Relaxed point defects in Ca2HfO4 (Pmc21)

Each is one defect in a periodic cell, named by the atoms that it adds and removes. Nearby atoms may have rearranged, and its site needn't be the most stable one. Unless it was free, the lattice is the bulk crystal's, which may come from another functional.

One O vacancy (Ca32Hf16O63, charge +2), relaxed in HSE06:
111
Lattice="0 0 -11.4738 -11.9913 0 0 0 11.2277 -5.7369" pbc="T T T"
O -8.357 10.97 -15.914
O -3.63 10.971 -15.913
O -7.581 8.139 -15.366
O -4.407 8.139 -15.367
Ca -11.99 9.14 -14.939
Ca -9.692 7.076 -14.489
Ca -2.296 7.074 -14.491
O -5.994 10.395 -14.417
Hf -7.975 9.831 -14.227
Hf -4.014 9.831 -14.227
O -11.99 6.807 -14.13
O -9.969 9.361 -14.021
O -2.02 9.359 -14.021
Ca -5.994 7.081 -13.925
O -8.351 5.887 -13.035
O -3.641 5.889 -13.037
O -7.589 3.082 -12.506
O -4.4 3.082 -12.506
O -7.592 8.688 -12.513
O -4.398 8.689 -12.513
Ca 0.001 1.218 -11.912
Ca -11.99 6.885 -11.778
Ca -9.843 9.771 -11.691
Ca -2.145 9.771 -11.691
O -5.994 0.836 -11.568
Ca -9.815 4.117 -11.642
Ca -2.173 4.119 -11.642
O -5.995 6.464 -11.523
Hf -7.964 1.387 -11.392
Hf -4.025 1.387 -11.392
Hf -7.991 7.011 -11.342
Hf -3.999 7.012 -11.342
O -11.99 4.696 -11.227
O -9.975 1.865 -11.131
O -2.014 1.867 -11.13
Ca -5.994 4.172 -11.087
O -9.952 7.549 -11.129
O -2.037 7.548 -11.13
Ca -5.995 9.755 -11.089
O -11.99 10.28 -11.124
O -8.411 5.336 -10.17
O -3.581 5.335 -10.172
O -8.391 10.941 -10.189
O -3.595 10.942 -10.188
O -7.619 2.521 -9.628
O -4.371 2.521 -9.628
O -7.584 8.137 -9.623
O -4.405 8.138 -9.624
Ca -11.99 4.461 -8.942
Ca 0 9.912 -8.866
Ca -9.595 1.466 -8.841
Ca -2.394 1.467 -8.841
Ca -9.818 7.121 -8.797
Ca -2.171 7.12 -8.798
O -5.995 4.755 -8.674
O -5.994 10.382 -8.69
Hf -8.005 4.243 -8.479
Hf -3.985 4.243 -8.479
Hf -7.987 9.829 -8.503
Hf -4.002 9.83 -8.503
O -9.985 3.616 -8.286
O -2.005 3.618 -8.287
O 0.001 6.602 -8.309
Ca -5.995 1.484 -8.203
Ca -5.994 7.098 -8.212
O -9.944 9.318 -8.222
O -2.046 9.317 -8.22
O -8.38 0.28 -7.317
O -3.605 0.279 -7.316
O -8.467 5.876 -7.295
O -3.525 5.877 -7.296
O -7.591 3.076 -6.775
O -4.397 3.075 -6.775
O -7.589 8.688 -6.765
O -4.401 8.689 -6.764
Ca -11.99 6.792 -6.036
Ca -9.835 4.111 -5.923
Ca -2.154 4.113 -5.923
Ca -9.785 9.785 -5.917
Ca -2.204 9.784 -5.916
O -5.994 0.835 -5.813
O -5.995 6.462 -5.834
Hf -7.977 1.383 -5.614
Hf -4.01 1.383 -5.615
Hf -8.007 7.01 -5.624
Hf -3.984 7.011 -5.624
O -9.922 1.923 -5.354
O -2.066 1.926 -5.354
Ca -5.994 4.156 -5.363
O -11.99 4.633 -5.382
O 0.001 10.314 -5.437
O -9.982 7.584 -5.312
O -2.008 7.582 -5.313
Ca -5.995 9.746 -5.35
Ca 0.001 1.251 -5.18
O -8.414 5.347 -4.439
O -3.578 5.347 -4.44
O -7.586 2.53 -3.886
O -4.404 2.53 -3.886
Ca 0.001 4.514 -3.109
Ca -9.703 1.526 -2.998
Ca -2.286 1.527 -2.999
O -5.995 4.783 -2.966
O 0.001 0.988 -2.807
Hf -7.98 4.239 -2.755
Hf -4.01 4.239 -2.755
Ca -5.994 1.456 -2.502
O -9.961 3.737 -2.496
O -2.029 3.739 -2.496
O -8.376 0.275 -1.58
O -3.613 0.275 -1.58

One O vacancy (Ca32Hf16O63, charge +1, atomic moments summing to 0.2 μB), relaxed in HSE06:
111
Lattice="0 0 -11.4738 -11.9913 0 0 0 11.2277 -5.7369" pbc="T T T"
O -8.384 10.958 -15.916
O -3.609 10.958 -15.916
O -7.573 8.148 -15.375
O -4.42 8.148 -15.375
Ca -0.001 9.434 -14.822
Ca -9.733 7.077 -14.514
Ca -2.261 7.078 -14.515
O -5.997 10.407 -14.422
Hf -7.977 9.838 -14.224
Hf -4.016 9.838 -14.224
O -0.001 6.79 -14.115
O -9.942 9.315 -13.996
O -2.051 9.316 -13.996
Ca -5.996 7.086 -13.931
O -8.357 5.899 -13.051
O -3.639 5.901 -13.053
O -7.59 3.079 -12.505
O -4.404 3.08 -12.506
O -7.577 8.693 -12.508
O -4.416 8.694 -12.508
Ca -0.002 1.186 -11.848
Ca 0 6.892 -11.778
Ca -9.839 9.754 -11.676
Ca -2.155 9.754 -11.676
O -5.997 0.834 -11.558
Ca -9.824 4.126 -11.644
Ca -2.17 4.126 -11.644
O -5.997 6.45 -11.537
Hf -7.979 1.384 -11.372
Hf -4.014 1.384 -11.372
Hf -4.006 7.008 -11.35
Hf -7.988 7.008 -11.35
O -0.001 4.705 -11.21
O -9.97 1.882 -11.149
O -2.023 1.883 -11.148
Ca -5.997 4.161 -11.085
O -9.947 7.535 -11.123
O -2.046 7.534 -11.125
Ca -5.997 9.761 -11.085
O -0.002 10.213 -11.09
O -8.396 5.329 -10.185
O -3.598 5.33 -10.185
O -8.391 10.936 -10.195
O -3.601 10.937 -10.194
O -7.615 2.519 -9.629
O -4.379 2.52 -9.63
O -7.577 8.139 -9.631
O -4.416 8.14 -9.632
Ca -0.001 4.421 -8.922
Ca -9.712 1.468 -8.815
Ca -2.281 1.469 -8.816
Ca -9.823 7.101 -8.796
Ca -2.171 7.101 -8.797
Ca -0.001 9.936 -8.833
O -5.997 4.757 -8.686
O -5.997 10.392 -8.693
Hf -8 4.233 -8.485
Hf -3.994 4.233 -8.486
Hf -7.986 9.831 -8.504
Hf -4.007 9.831 -8.503
O -9.964 3.661 -8.276
O -2.029 3.662 -8.276
O -0.002 6.585 -8.295
Ca -5.996 1.485 -8.203
Ca -5.996 7.085 -8.215
O -9.937 9.303 -8.232
O -2.056 9.302 -8.232
O -8.392 0.287 -7.318
O -3.602 0.288 -7.319
O -8.429 5.888 -7.311
O -3.566 5.889 -7.312
O -7.59 3.079 -6.769
O -4.404 3.079 -6.769
O -7.58 8.689 -6.768
O -4.415 8.689 -6.768
Ca -0.001 6.835 -6.019
Ca -9.844 4.125 -5.926
Ca -2.15 4.125 -5.926
Ca -9.779 9.755 -5.932
Ca -2.215 9.755 -5.931
O -5.996 0.841 -5.813
O -5.997 6.444 -5.832
Hf -7.986 1.386 -5.614
Hf -4.007 1.387 -5.614
Hf -7.994 7.002 -5.627
Hf -3.999 7.003 -5.627
O -0.002 10.234 -5.502
Ca -0.001 1.203 -5.393
Ca -5.996 4.143 -5.352
O -0.002 4.667 -5.378
O -9.926 1.936 -5.33
O -2.067 1.937 -5.33
O -9.957 7.558 -5.343
O -2.037 7.557 -5.343
Ca -5.997 9.745 -5.345
O -8.403 5.335 -4.449
O -3.592 5.335 -4.45
O -7.581 2.53 -3.884
O -4.413 2.531 -3.885
Ca -0.001 4.503 -3.114
Ca -9.744 1.526 -3
Ca -2.25 1.527 -3
O -5.997 4.787 -2.959
O -0.002 0.988 -2.782
Hf -7.983 4.237 -2.753
Hf -4.012 4.238 -2.753
Ca -5.997 1.464 -2.481
O -9.962 3.744 -2.497
O -2.032 3.746 -2.497
O -8.38 0.271 -1.579
O -3.612 0.271 -1.579

One O vacancy (Ca32Hf16O63), relaxed in HSE06:
111
Lattice="0 0 -11.4738 -11.9913 0 0 0 11.2277 -5.7369" pbc="T T T"
O -8.384 10.953 -15.924
O -3.604 10.954 -15.922
O -7.574 8.151 -15.38
O -4.416 8.151 -15.38
Ca 0 9.83 -14.713
Ca -9.803 7.077 -14.528
Ca -2.189 7.077 -14.527
O -5.996 10.392 -14.423
Hf -7.991 9.838 -14.224
Hf -4.001 9.838 -14.224
O 0 6.616 -14.046
O -9.947 9.292 -13.992
O -2.044 9.292 -13.991
Ca -5.994 7.096 -13.942
O -8.377 5.905 -13.062
O -3.614 5.905 -13.062
O -7.57 3.083 -12.512
O -4.421 3.084 -12.511
O -7.576 8.699 -12.507
O -4.414 8.699 -12.506
Ca 0 6.846 -11.764
Ca 0.001 1.205 -11.717
Ca -9.823 4.135 -11.655
Ca -2.168 4.134 -11.655
Ca -9.849 9.752 -11.661
Ca -2.142 9.753 -11.661
O -5.995 0.823 -11.567
O -5.995 6.454 -11.559
Hf -7.978 1.389 -11.373
Hf -4.013 1.389 -11.373
Hf -7.989 7.008 -11.36
Hf -4.001 7.009 -11.36
O 0 4.671 -11.179
O -9.933 1.917 -11.141
O -2.057 1.916 -11.143
Ca -5.996 4.157 -11.085
O -9.95 7.53 -11.12
O -2.04 7.531 -11.12
Ca -5.995 9.76 -11.084
O 0.001 10.265 -11.064
O -8.383 5.33 -10.199
O -3.605 5.331 -10.198
O -8.398 10.937 -10.196
O -3.595 10.937 -10.196
O -7.582 2.533 -9.636
O -4.408 2.533 -9.637
O -7.577 8.146 -9.64
O -4.415 8.146 -9.64
Ca 0 4.366 -8.899
Ca -9.735 1.506 -8.802
Ca -2.255 1.505 -8.802
Ca -9.832 7.091 -8.795
Ca -2.159 7.092 -8.795
Ca -0.001 10.005 -8.805
O -5.995 4.795 -8.693
O -5.996 10.391 -8.698
Hf -7.982 4.242 -8.491
Hf -4.009 4.243 -8.491
Hf -7.989 9.836 -8.5
Hf -4.003 9.836 -8.499
O -9.935 3.71 -8.262
O -2.057 3.708 -8.262
O 0 6.56 -8.289
Ca -5.995 1.471 -8.198
Ca -5.996 7.1 -8.207
O -9.939 9.299 -8.236
O -2.053 9.3 -8.236
O -8.377 0.29 -7.32
O -3.615 0.291 -7.321
O -8.392 5.907 -7.326
O -3.597 5.907 -7.326
O -7.583 3.079 -6.772
O -4.409 3.079 -6.772
O -7.573 8.694 -6.769
O -4.419 8.694 -6.769
Ca 0 6.847 -6.02
Ca -9.837 4.134 -5.928
Ca -2.156 4.133 -5.928
Ca -9.794 9.74 -5.925
Ca -2.197 9.74 -5.926
O -5.995 0.842 -5.802
Ca 0 1.218 -5.807
O -5.995 6.439 -5.823
Hf -7.992 1.389 -5.61
Hf -3.998 1.39 -5.61
Hf -7.987 7 -5.623
Hf -4.004 7 -5.624
O 0 10.206 -5.489
O -0.001 4.67 -5.402
O -9.946 7.53 -5.371
O -2.044 7.53 -5.371
O -9.941 1.933 -5.333
O -2.05 1.933 -5.332
Ca -5.996 4.136 -5.342
Ca -5.997 9.749 -5.337
O -8.393 5.326 -4.46
O -3.597 5.327 -4.459
O -7.57 2.536 -3.895
O -4.422 2.537 -3.895
Ca 0 4.416 -3.136
Ca -9.81 1.505 -3.009
Ca -2.181 1.506 -3.009
O -5.995 4.797 -2.959
Hf -7.983 4.233 -2.756
Hf -4.008 4.233 -2.755
O 0 0.989 -2.563
Ca -5.995 1.466 -2.482
O -9.947 3.724 -2.503
O -2.044 3.725 -2.503
O -8.383 0.279 -1.588
O -3.609 0.28 -1.589
